Relaxed structures from a DFT study of Zn on Ag's site at the top of the slip by 1/6[11-2] on (111) in Ag (Fm-3m)

They can include metastable forms and reference structures, such as a clean host or a free molecule. Learned potentials proposed many of the starting structures, and made any amorphous part.

A guest at one site (Ag107Zn), relaxed in r2SCAN with the slip held:
108
Lattice="8.7081 -5.0276 0 0 10.0552 0 0.7547 0.4357 21.4072" pbc="T T T"
Ag 5.804 -1.676 1.144
Ag 8.708 -1.676 1.147
Ag 1.453 0.839 1.145
Ag 4.355 0.839 1.149
Ag 7.256 0.838 1.144
Ag 2.903 3.352 1.149
Ag 5.807 3.353 1.148
Ag 8.709 3.352 1.147
Ag 1.451 5.864 1.144
Ag 4.353 5.865 1.144
Ag 7.257 5.866 1.147
Ag 2.902 8.379 1.147
Ag 8.71 -3.353 3.522
Ag 4.351 -0.836 3.522
Ag 7.253 -0.836 3.514
Ag 2.904 1.677 3.523
Ag 5.807 1.678 3.52
Ag 8.706 1.675 3.513
Ag 1.451 4.186 3.522
Ag 4.357 4.19 3.52
Ag 7.261 4.192 3.524
Ag 2.902 6.699 3.514
Ag 5.803 6.702 3.513
Ag 1.451 9.219 3.522
Ag 7.247 -2.511 5.878
Ag 2.891 0.009 5.905
Ag 5.798 0.005 5.894
Ag 8.704 -0.003 5.885
Ag 1.453 2.499 5.905
Ag 4.362 2.518 5.892
Ag 7.264 2.519 5.895
Ag 2.903 5.019 5.894
Ag 5.814 5.031 5.895
Ag 8.723 5.036 5.912
Ag 1.449 7.532 5.878
Ag 4.349 7.54 5.885
Ag 8.713 -1.69 8.238
Zn 1.451 0.838 8.222
Ag 2.893 8.391 8.238
Ag 5.803 -1.676 8.257
Ag 4.314 0.835 8.269
Ag 7.253 0.844 8.258
Ag 2.88 3.318 8.269
Ag 5.809 3.354 8.266
Ag 8.734 3.383 8.267
Ag 1.451 5.864 8.257
Ag 4.358 5.859 8.258
Ag 7.297 5.873 8.267
Ag 2.193 -0.376 10.626
Ag 0.771 2.087 10.626
Ag 6.558 -2.918 10.696
Ag 5.111 -0.403 10.697
Ag 8.018 -0.414 10.685
Ag 3.675 2.122 10.715
Ag 6.562 2.106 10.702
Ag 2.206 4.628 10.697
Ag 5.105 4.63 10.702
Ag 7.995 4.616 10.713
Ag 0.752 7.138 10.696
Ag 3.65 7.15 10.685
Ag 8.02 -2.085 13.049
Ag 0.76 0.439 13.048
Ag 2.205 7.988 13.049
Ag 5.109 -2.08 13.065
Ag 3.653 0.431 13.056
Ag 6.562 0.431 13.066
Ag 2.2 2.948 13.056
Ag 8.012 2.948 13.075
Ag 5.111 2.951 13.078
Ag 0.753 5.465 13.065
Ag 3.654 5.468 13.066
Ag 6.559 5.464 13.075
Ag 8.014 -3.754 15.433
Ag 3.657 -1.241 15.432
Ag 6.563 -1.243 15.433
Ag 2.207 1.274 15.432
Ag 5.108 1.27 15.435
Ag 8.011 1.273 15.438
Ag 0.754 3.787 15.432
Ag 3.654 3.789 15.435
Ag 6.56 3.787 15.443
Ag 2.205 6.305 15.433
Ag 5.108 6.301 15.438
Ag 0.756 8.818 15.433
Ag 6.561 -2.917 17.808
Ag 2.207 -0.402 17.807
Ag 5.109 -0.404 17.806
Ag 8.011 -0.403 17.807
Ag 0.755 2.112 17.807
Ag 3.658 2.112 17.807
Ag 6.56 2.11 17.81
Ag 2.205 4.627 17.806
Ag 5.107 4.626 17.81
Ag 8.012 4.626 17.809
Ag 0.754 7.14 17.808
Ag 3.657 7.139 17.807
Ag 5.108 -2.079 20.18
Ag 8.011 -2.078 20.181
Ag 0.755 0.436 20.181
Ag 3.659 0.436 20.18
Ag 6.56 0.435 20.181
Ag 5.109 2.95 20.183
Ag 8.012 2.95 20.182
Ag 2.207 2.951 20.18
Ag 0.754 5.463 20.18
Ag 3.657 5.463 20.181
Ag 6.56 5.464 20.182
Ag 2.206 7.977 20.181

A guest at one site (Ag107Zn), relaxed in r2SCAN with the slip held:
108
Lattice="8.7081 -5.0276 0 0 10.0552 0 0.7547 0.4357 21.4072" pbc="T T T"
Ag 5.805 -1.678 1.145
Ag 8.707 -1.675 1.145
Ag 8.71 3.353 1.145
Ag 1.449 5.867 1.145
Ag 7.258 5.866 1.145
Ag 2.902 8.378 1.145
Ag 1.455 0.84 1.15
Ag 4.354 0.839 1.15
Ag 7.253 0.84 1.151
Ag 2.904 3.351 1.15
Ag 5.804 3.351 1.151
Ag 4.354 5.861 1.151
Ag 8.713 -3.349 3.519
Ag 4.354 -0.844 3.512
Ag 7.252 -0.835 3.519
Ag 2.919 1.685 3.54
Ag 5.79 1.685 3.54
Ag 8.703 1.679 3.519
Ag 1.446 4.192 3.512
Ag 4.354 4.172 3.54
Ag 7.262 4.193 3.512
Ag 2.903 6.698 3.519
Ag 5.805 6.697 3.519
Ag 1.456 9.22 3.519
Ag 7.257 -2.514 5.885
Ag 2.917 0.024 5.885
Ag 5.791 0.024 5.884
Ag 8.708 0 5.885
Ag 1.479 2.514 5.885
Zn 4.355 2.514 5.886
Ag 7.229 2.514 5.885
Ag 2.916 5.003 5.884
Ag 5.791 5.003 5.885
Ag 8.708 5.028 5.885
Ag 1.451 7.542 5.885
Ag 4.354 7.541 5.885
Ag 4.354 0.855 8.23
Ag 2.918 3.343 8.23
Ag 5.789 3.342 8.231
Ag 5.806 -1.671 8.25
Ag 8.714 -1.678 8.252
Ag 1.446 0.835 8.259
Ag 7.261 0.835 8.258
Ag 8.702 3.349 8.252
Ag 1.456 5.863 8.25
Ag 4.354 5.871 8.258
Ag 7.252 5.862 8.252
Ag 2.904 8.385 8.252
Ag 6.56 -2.915 10.692
Ag 2.205 -0.403 10.695
Ag 5.107 -0.398 10.686
Ag 8.013 -0.403 10.694
Ag 0.754 2.111 10.695
Ag 3.656 2.111 10.687
Ag 6.559 2.114 10.688
Ag 2.209 4.621 10.686
Ag 5.111 4.623 10.688
Ag 8.011 4.625 10.694
Ag 0.755 7.138 10.692
Ag 3.657 7.141 10.694
Ag 5.109 -2.077 13.064
Ag 8.011 -2.078 13.065
Ag 0.754 0.436 13.066
Ag 3.657 0.436 13.064
Ag 6.56 0.436 13.063
Ag 2.206 2.949 13.064
Ag 5.109 2.95 13.064
Ag 8.011 2.949 13.064
Ag 0.756 5.463 13.064
Ag 3.658 5.463 13.063
Ag 6.559 5.464 13.064
Ag 2.206 7.977 13.065
Ag 8.011 -3.754 15.437
Ag 3.657 -1.24 15.436
Ag 6.56 -1.24 15.436
Ag 2.206 1.273 15.437
Ag 5.109 1.273 15.437
Ag 8.012 1.273 15.436
Ag 0.755 3.787 15.436
Ag 3.657 3.788 15.437
Ag 6.56 3.788 15.436
Ag 2.206 6.301 15.436
Ag 5.109 6.302 15.436
Ag 0.755 8.815 15.437
Ag 6.56 -2.916 17.81
Ag 2.206 -0.402 17.81
Ag 5.109 -0.402 17.81
Ag 8.011 -0.402 17.81
Ag 0.755 2.112 17.81
Ag 3.657 2.111 17.81
Ag 6.561 2.111 17.81
Ag 2.206 4.625 17.81
Ag 5.109 4.626 17.81
Ag 8.012 4.626 17.81
Ag 0.755 7.139 17.81
Ag 3.657 7.139 17.81
Ag 5.109 -2.079 20.182
Ag 8.011 -2.078 20.182
Ag 0.756 0.436 20.182
Ag 3.658 0.436 20.183
Ag 6.56 0.435 20.183
Ag 5.109 2.95 20.181
Ag 8.011 2.95 20.184
Ag 2.206 2.95 20.183
Ag 0.754 5.464 20.182
Ag 3.657 5.463 20.183
Ag 6.56 5.463 20.184
Ag 2.206 7.977 20.182

A guest at one site (Ag107Zn), relaxed in r2SCAN with the slip held:
108
Lattice="8.7081 -5.0276 0 0 10.0552 0 0.7547 0.4357 21.4072" pbc="T T T"
Ag 5.8 -1.673 1.148
Ag 8.703 -1.673 1.141
Ag 7.251 0.841 1.148
Ag 5.811 3.355 1.141
Ag 8.713 3.355 1.148
Ag 1.451 5.86 1.148
Ag 4.354 5.859 1.148
Ag 7.262 5.868 1.148
Ag 2.903 8.374 1.141
Ag 1.467 0.847 1.168
Ag 4.339 0.847 1.168
Ag 2.903 3.334 1.168
Ag 8.736 -3.352 3.514
Ag 4.34 -0.814 3.514
Ag 7.257 -0.838 3.514
Zn 2.903 1.676 3.514
Ag 5.777 1.676 3.514
Ag 8.708 1.676 3.514
Ag 1.465 4.165 3.514
Ag 4.34 4.165 3.514
Ag 7.257 4.19 3.514
Ag 2.903 6.703 3.514
Ag 5.806 6.703 3.514
Ag 1.465 9.242 3.514
Ag 7.262 -2.517 5.88
Ag 2.902 0.018 5.859
Ag 5.81 -0.003 5.887
Ag 8.713 -0.003 5.88
Ag 1.467 2.505 5.859
Ag 4.338 2.505 5.86
Ag 7.252 2.511 5.88
Ag 2.903 5.033 5.887
Ag 5.8 5.025 5.88
Ag 8.703 5.025 5.887
Ag 1.452 7.547 5.88
Ag 4.354 7.547 5.88
Ag 8.712 -1.678 8.248
Ag 1.453 0.839 8.248
Ag 4.353 0.838 8.249
Ag 5.801 3.349 8.249
Ag 2.902 3.35 8.249
Ag 2.903 8.384 8.248
Ag 5.807 -1.677 8.254
Ag 7.258 0.837 8.254
Ag 8.706 3.351 8.254
Ag 1.452 5.868 8.254
Ag 4.354 5.867 8.254
Ag 7.255 5.865 8.254
Ag 6.56 -2.916 10.694
Ag 2.205 -0.402 10.692
Ag 5.109 -0.401 10.692
Ag 8.013 -0.403 10.692
Ag 0.754 2.111 10.692
Ag 3.658 2.112 10.693
Ag 6.56 2.111 10.692
Ag 2.207 4.625 10.692
Ag 5.109 4.625 10.692
Ag 8.011 4.625 10.694
Ag 0.755 7.139 10.694
Ag 3.657 7.141 10.692
Ag 5.109 -2.078 13.066
Ag 8.011 -2.078 13.066
Ag 0.754 0.435 13.066
Ag 3.658 0.435 13.066
Ag 6.56 0.436 13.065
Ag 2.206 2.95 13.066
Ag 5.109 2.95 13.066
Ag 8.012 2.949 13.066
Ag 0.755 5.463 13.066
Ag 3.657 5.464 13.065
Ag 6.56 5.464 13.066
Ag 2.206 7.977 13.066
Ag 8.011 -3.754 15.439
Ag 3.657 -1.24 15.439
Ag 6.56 -1.24 15.439
Ag 2.206 1.273 15.439
Ag 5.11 1.273 15.438
Ag 8.011 1.274 15.439
Ag 0.754 3.788 15.439
Ag 3.658 3.788 15.438
Ag 6.56 3.788 15.439
Ag 2.206 6.301 15.439
Ag 5.109 6.301 15.439
Ag 0.755 8.815 15.439
Ag 6.56 -2.916 17.811
Ag 2.207 -0.402 17.812
Ag 5.108 -0.403 17.813
Ag 8.01 -0.402 17.811
Ag 0.755 2.112 17.812
Ag 3.658 2.112 17.811
Ag 6.56 2.112 17.813
Ag 2.206 4.625 17.813
Ag 5.109 4.625 17.813
Ag 8.013 4.626 17.812
Ag 0.754 7.139 17.811
Ag 3.657 7.138 17.811
Ag 5.109 -2.08 20.182
Ag 8.01 -2.077 20.181
Ag 0.759 0.438 20.187
Ag 3.657 0.437 20.187
Ag 6.556 0.438 20.187
Ag 2.207 2.949 20.187
Ag 5.108 2.949 20.188
Ag 8.013 2.951 20.182
Ag 0.753 5.464 20.182
Ag 3.657 5.459 20.187
Ag 6.562 5.464 20.182
Ag 2.206 7.975 20.181

A guest at one site (Ag107Zn), relaxed in r2SCAN with the slip held:
108
Lattice="8.7081 -5.0276 0 0 10.0552 0 0.7547 0.4357 21.4072" pbc="T T T"
Ag 5.805 -1.676 1.143
Ag 8.722 -1.7 1.143
Zn 1.451 0.838 1.143
Ag 4.326 0.838 1.143
Ag 7.257 0.838 1.143
Ag 2.889 3.327 1.143
Ag 5.805 3.352 1.143
Ag 8.722 3.376 1.143
Ag 1.451 5.866 1.143
Ag 4.354 5.865 1.143
Ag 7.285 5.866 1.143
Ag 2.889 8.404 1.143
Ag 8.723 -3.361 3.489
Ag 4.359 -0.841 3.516
Ag 7.262 -0.841 3.509
Ag 2.887 1.667 3.489
Ag 5.8 1.673 3.51
Ag 8.708 1.682 3.509
Ag 1.452 4.195 3.516
Ag 4.349 4.187 3.51
Ag 7.251 4.187 3.516
Ag 2.903 6.709 3.509
Ag 5.811 6.701 3.509
Ag 1.451 9.235 3.489
Ag 7.261 -2.516 5.877
Ag 2.901 0.001 5.877
Ag 5.807 -0.001 5.883
Ag 8.708 0.002 5.882
Ag 1.451 2.512 5.877
Ag 4.35 2.512 5.877
Ag 7.255 2.513 5.883
Ag 2.903 5.029 5.883
Ag 5.804 5.027 5.883
Ag 8.709 5.028 5.877
Ag 1.451 7.546 5.877
Ag 4.356 7.54 5.882
Ag 5.806 -1.677 8.253
Ag 8.709 -1.675 8.252
Ag 1.451 0.838 8.254
Ag 4.354 0.837 8.252
Ag 7.257 0.838 8.254
Ag 2.902 3.352 8.252
Ag 5.804 3.351 8.254
Ag 8.708 3.352 8.252
Ag 1.451 5.867 8.253
Ag 4.354 5.866 8.254
Ag 7.257 5.865 8.252
Ag 2.903 8.38 8.252
Ag 6.56 -2.916 10.694
Ag 2.206 -0.403 10.695
Ag 5.109 -0.402 10.694
Ag 8.012 -0.402 10.694
Ag 0.754 2.112 10.695
Ag 3.657 2.112 10.694
Ag 6.56 2.111 10.695
Ag 2.206 4.626 10.694
Ag 5.109 4.626 10.695
Ag 8.011 4.625 10.694
Ag 0.754 7.139 10.694
Ag 3.657 7.139 10.694
Ag 5.108 -2.078 13.068
Ag 8.011 -2.078 13.068
Ag 0.754 0.435 13.068
Ag 3.658 0.436 13.068
Ag 6.56 0.436 13.068
Ag 5.109 2.95 13.069
Ag 8.012 2.949 13.068
Ag 2.206 2.95 13.068
Ag 0.754 5.463 13.068
Ag 3.658 5.463 13.068
Ag 6.56 5.464 13.068
Ag 2.206 7.977 13.068
Ag 8.012 -3.753 15.441
Ag 3.657 -1.24 15.442
Ag 6.559 -1.239 15.44
Ag 2.206 1.274 15.44
Ag 5.109 1.274 15.442
Ag 8.011 1.274 15.44
Ag 0.754 3.787 15.442
Ag 3.658 3.787 15.442
Ag 6.561 3.788 15.44
Ag 2.206 6.3 15.44
Ag 5.109 6.301 15.44
Ag 0.755 8.815 15.441
Ag 6.559 -2.915 17.811
Ag 2.206 -0.401 17.816
Ag 5.105 -0.4 17.817
Ag 8.01 -0.401 17.811
Ag 0.756 2.111 17.816
Ag 3.656 2.111 17.817
Ag 6.562 2.113 17.811
Ag 2.206 4.621 17.817
Ag 5.111 4.626 17.811
Ag 8.015 4.628 17.816
Ag 0.754 7.138 17.811
Ag 3.657 7.137 17.811
Ag 5.104 -2.075 20.185
Ag 8.006 -2.075 20.178
Ag 0.771 0.445 20.205
Ag 3.642 0.445 20.205
Ag 6.555 0.438 20.185
Ag 2.206 2.932 20.205
Ag 5.114 2.953 20.178
Ag 8.016 2.953 20.184
Ag 0.755 5.457 20.185
Ag 3.657 5.457 20.185
Ag 6.565 5.466 20.184
Ag 2.206 7.971 20.178

A guest at one site (Ag107Zn), relaxed in r2SCAN with the slip held:
108
Lattice="8.7081 -5.0276 0 0 10.0552 0 0.7547 0.4357 21.4072" pbc="T T T"
Ag 5.81 -1.679 1.138
Ag 8.708 -1.67 1.145
Ag 1.436 0.829 1.118
Ag 4.349 0.835 1.138
Ag 7.257 0.844 1.138
Ag 2.898 3.349 1.138
Ag 5.8 3.349 1.145
Ag 8.708 3.369 1.118
Ag 1.451 5.871 1.138
Ag 4.359 5.863 1.138
Ag 7.272 5.857 1.118
Ag 2.908 8.377 1.145
Ag 8.708 -3.353 3.507
Ag 4.356 -0.839 3.512
Ag 7.257 -0.836 3.512
Ag 2.899 1.674 3.507
Ag 5.804 1.675 3.512
Ag 8.708 1.68 3.506
Ag 1.452 4.191 3.512
Ag 4.352 4.189 3.512
Ag 7.258 4.19 3.506
Ag 2.905 6.702 3.512
Ag 5.809 6.701 3.506
Ag 1.45 9.218 3.507
Ag 7.257 -2.513 5.881
Ag 2.903 -0.001 5.881
Ag 5.806 0 5.883
Ag 8.708 0.001 5.882
Ag 1.451 2.514 5.881
Ag 4.353 2.513 5.882
Ag 7.256 2.514 5.881
Ag 2.903 5.028 5.883
Ag 5.806 5.027 5.881
Ag 8.708 5.027 5.883
Ag 1.452 7.542 5.881
Ag 4.355 7.541 5.882
Ag 5.806 -1.676 8.255
Ag 8.708 -1.676 8.254
Ag 1.452 0.838 8.255
Ag 4.354 0.838 8.255
Ag 7.256 0.838 8.255
Ag 2.902 3.352 8.255
Ag 5.805 3.352 8.255
Ag 8.708 3.351 8.255
Ag 1.452 5.866 8.255
Ag 4.354 5.865 8.255
Ag 7.256 5.866 8.255
Ag 2.903 8.379 8.254
Ag 6.56 -2.916 10.697
Ag 2.207 -0.403 10.697
Ag 5.109 -0.402 10.697
Ag 8.011 -0.402 10.697
Ag 0.755 2.112 10.697
Ag 3.657 2.112 10.697
Ag 6.56 2.111 10.697
Ag 2.206 4.625 10.697
Ag 5.109 4.626 10.697
Ag 8.011 4.625 10.697
Ag 0.755 7.139 10.697
Ag 3.657 7.139 10.697
Ag 5.108 -2.077 13.07
Ag 8.011 -2.078 13.071
Ag 0.755 0.436 13.069
Ag 3.657 0.436 13.071
Ag 6.56 0.436 13.069
Ag 2.206 2.949 13.071
Ag 8.012 2.949 13.071
Ag 5.11 2.95 13.07
Ag 0.755 5.462 13.07
Ag 3.657 5.463 13.069
Ag 6.56 5.464 13.071
Ag 2.206 7.977 13.071
Ag 8.013 -3.755 15.445
Ag 3.654 -1.238 15.445
Ag 6.558 -1.239 15.44
Ag 2.205 1.273 15.446
Ag 5.11 1.275 15.44
Ag 8.011 1.272 15.439
Ag 0.755 3.783 15.445
Ag 3.659 3.788 15.44
Ag 6.564 3.79 15.445
Ag 2.206 6.299 15.44
Ag 5.107 6.302 15.439
Ag 0.755 8.817 15.445
Ag 6.555 -2.913 17.807
Ag 2.191 -0.393 17.834
Ag 5.103 -0.4 17.814
Ag 8.011 -0.408 17.814
Ag 0.755 2.094 17.834
Ag 3.663 2.115 17.807
Ag 6.565 2.115 17.813
Ag 2.206 4.619 17.814
Ag 5.114 4.628 17.813
Ag 8.027 4.635 17.834
Ag 0.755 7.134 17.807
Ag 3.652 7.142 17.814
Ag 5.109 -2.078 20.18
Ag 8.026 -2.102 20.18
Zn 0.755 0.436 20.18
Ag 3.629 0.436 20.179
Ag 6.56 0.436 20.18
Ag 2.192 2.925 20.179
Ag 5.109 2.95 20.18
Ag 8.025 2.974 20.18
Ag 0.755 5.463 20.18
Ag 3.658 5.463 20.18
Ag 6.588 5.463 20.18
Ag 2.192 8.002 20.18
